Relaxed surfaces of ZnSi3N2C2 (P-4m2)

Miller indices refer to the conventional cell with roughly a = 3.1 Å, c = 8.8 Å. A slab's termination, or an adsorbate's site, needn't be the most stable one. Unless it was free, the lattice is the bulk crystal's, which may come from another functional.

A (001) slab (8 C, 8 N, 12 Si and 4 Zn atoms), relaxed in r2SCAN:
32
Lattice="4.2988 0 0 0 4.2988 0 0 0 31.7212" pbc="T T F"
Zn 0 0 7.401
N 1.133 1.133 8.29
N 3.166 3.166 8.29
Si 2.149 0 9.225
Si 0 2.149 9.225
C 3.224 1.075 10.317
C 1.075 3.224 10.317
Si 0 0 11.418
Si 2.149 2.149 11.414
C 1.075 1.075 12.515
C 3.224 3.224 12.515
Si 2.149 0 13.6
Si 0 2.149 13.6
N 3.224 1.075 14.538
N 1.075 3.224 14.538
Zn 0 0 15.861
Zn 2.149 2.149 15.861
N 1.075 1.075 17.183
N 3.224 3.224 17.183
Si 2.149 0 18.122
Si 0 2.149 18.122
C 3.224 1.074 19.206
C 1.074 3.224 19.206
Si 0 0 20.307
Si 2.149 2.149 20.304
C 1.074 1.074 21.404
C 3.225 3.225 21.404
Si 2.149 0 22.496
Si 0 2.149 22.496
N 3.282 1.017 23.431
N 1.017 3.282 23.431
Zn 2.149 2.149 24.32

A (001) slab (8 C, 8 N, 12 Si and 4 Zn atoms), relaxed in r2SCAN with the first 16 atoms held:
32
Lattice="4.2988 0 0 0 4.2988 0 0 0 30.3981" pbc="T T F"
C 1.075 1.075 11.192
C 3.224 3.224 11.192
Si 2.149 0 12.276
Si 0 2.149 12.276
N 3.224 1.075 13.214
N 1.075 3.224 13.214
Zn 0 0 14.538
Zn 2.149 2.149 14.538
N 1.075 1.075 15.861
N 3.224 3.224 15.861
Si 2.149 0 16.799
Si 0 2.149 16.799
C 3.224 1.075 17.883
C 1.075 3.224 17.883
Si 0 0 18.983
Si 2.149 2.149 18.983
N 1.075 1.075 7.067
N 3.224 3.224 7.067
Si 2.149 0 7.862
Si 0 2.149 7.862
C 3.224 1.075 9.013
C 1.075 3.224 9.013
Si 0 0 10.081
Si 2.149 2.149 10.081
C 1.075 1.075 20.092
C 3.224 3.224 20.08
Si 4.288 2.16 21.168
Si 2.16 4.288 21.168
N 3.224 1.075 22.114
N 1.075 3.224 22.114
Zn 0.243 0.243 23.453
Zn 1.906 1.906 23.453

A (114) slab (14 C, 14 N, 21 Si and 7 Zn atoms), relaxed in r2SCAN:
56
Lattice="4.2988 0 0 0 12.3677 0 0 0 23.505" pbc="T T F"
N 3.535 4.71 7.018
C 3.314 1.775 7.095
C 3.24 11.069 7.079
Zn 4.131 6.447 7.222
Si 4.124 0.231 7.311
N 3.121 8.098 7.281
Si 4.232 3.277 7.381
Si 4.01 9.526 7.397
N 1.213 3.199 8.55
Zn 2.217 4.924 8.541
C 1.123 0.256 8.617
Si 2.228 1.765 8.576
C 1.066 9.535 8.64
Si 2.146 11.084 8.583
Si 2.103 7.989 8.698
N 1.074 6.582 8.825
N 3.261 1.701 10.066
Si 0.019 0.283 10.181
Zn 0.03 3.406 10.228
Si 4.296 6.507 10.247
C 3.218 8.045 10.216
Si 4.282 9.592 10.22
C 3.217 11.126 10.175
N 3.23 5.094 10.363
N 1.097 0.212 11.59
C 1.082 9.632 11.733
Si 2.166 11.159 11.718
Zn 2.186 1.909 11.752
Si 2.166 5.026 11.787
C 1.082 6.553 11.772
Si 2.152 8.092 11.752
N 1.097 3.605 11.915
N 3.23 11.09 13.142
Zn 0.03 0.412 13.277
Si 0.019 3.535 13.324
C 3.217 5.059 13.33
Si 4.282 6.593 13.284
C 3.218 8.14 13.289
Si 4.296 9.678 13.258
N 3.261 2.116 13.439
N 1.074 9.603 14.68
Si 2.103 8.196 14.806
Si 2.228 2.053 14.929
C 1.123 3.561 14.888
Si 2.146 5.101 14.922
C 1.066 6.65 14.865
N 1.213 0.618 14.955
Zn 2.217 11.261 14.964
Si 4.232 0.54 16.124
Si 4.01 6.659 16.108
Si 4.124 3.586 16.194
N 3.121 8.087 16.224
Zn 4.131 9.737 16.283
C 3.314 2.042 16.41
C 3.24 5.115 16.426
N 3.535 11.475 16.487

A (100) slab (8 C, 8 N, 12 Si and 4 Zn atoms), relaxed in r2SCAN with the first 16 atoms held:
32
Lattice="3.0397 0 0 0 8.8906 0 0 0 24.5789" pbc="T T F"
Zn 0 0 10.01
N 1.52 1.323 10.01
Si 0 4.445 10.01
C 1.52 5.545 10.01
Si 1.52 2.261 11.53
C 0 3.346 11.53
Si 1.52 6.629 11.53
N 0 7.568 11.53
Zn 0 0 13.049
N 1.52 1.323 13.049
Si 0 4.445 13.049
C 1.52 5.545 13.049
Si 1.52 2.261 14.569
C 0 3.346 14.569
Si 1.52 6.629 14.569
N 0 7.568 14.569
C 1.52 5.471 6.951
Zn 0 0.146 7.104
N 1.52 1.256 7.076
Si 0 4.609 7.191
Si 1.52 6.617 8.384
N 0 7.543 8.422
Si 1.52 2.222 8.463
C 0 3.308 8.482
N 1.52 1.255 16.053
C 1.52 5.536 16.14
Zn 0 8.87 16.12
Si 0 4.412 16.164
Si 1.52 2.471 17.319
Si 1.52 6.798 17.454
C 0 3.289 17.648
N 0 7.485 17.794

A (201) slab (14 C, 14 N, 21 Si and 7 Zn atoms), relaxed in r2SCAN with the first 22 atoms held:
56
Lattice="3.0397 0 0 0 18.0392 0 0 0 24.2038" pbc="T T F"
N 1.52 0.792 10.189
Si 1.52 10.736 10.347
C 0 11.805 10.53
Si 0 3.87 10.715
C 1.52 4.954 10.901
Si 1.52 15.042 11.083
N 0 15.967 11.241
Zn 0 8.251 11.464
N 1.52 9.555 11.687
Si 1.52 1.461 11.845
C 0 2.529 12.028
Si 0 12.633 12.213
C 1.52 13.717 12.399
Si 1.52 5.766 12.581
N 0 6.691 12.74
Zn 0 17.015 12.962
N 1.52 0.28 13.185
Si 1.52 10.224 13.343
C 0 11.293 13.526
Si 0 3.357 13.712
C 1.52 4.441 13.897
Si 1.52 14.53 14.08
Zn 0 0.035 7.087
N 1.52 1.038 7.346
C 0 12.288 7.475
N 0 16.073 7.56
Si 1.52 11.433 7.656
C 1.52 5.398 7.863
Si 0 4.49 7.962
Si 1.52 15.462 8.048
Zn 0 8.781 8.638
N 1.52 10.004 8.701
Si 1.52 1.904 8.776
C 0 2.976 8.984
Si 0 13.099 9.147
C 1.52 14.22 9.363
Si 1.52 6.238 9.494
N 0 7.189 9.663
Zn 0 17.614 10.139
N 0 15.397 14.239
Zn 0 7.634 14.56
N 1.52 8.993 14.595
Si 1.52 0.87 14.875
C 0 1.946 15.022
Si 0 12.083 15.293
C 1.52 13.17 15.439
Si 1.52 5.32 15.742
N 0 6.172 15.831
N 1.52 17.696 16.035
Si 1.52 9.923 16.052
Zn 0 16.602 16.157
Si 0 3.03 16.494
C 0 10.689 16.519
C 1.52 3.835 16.856
Si 1.52 14.213 16.946
N 0 14.776 17.413
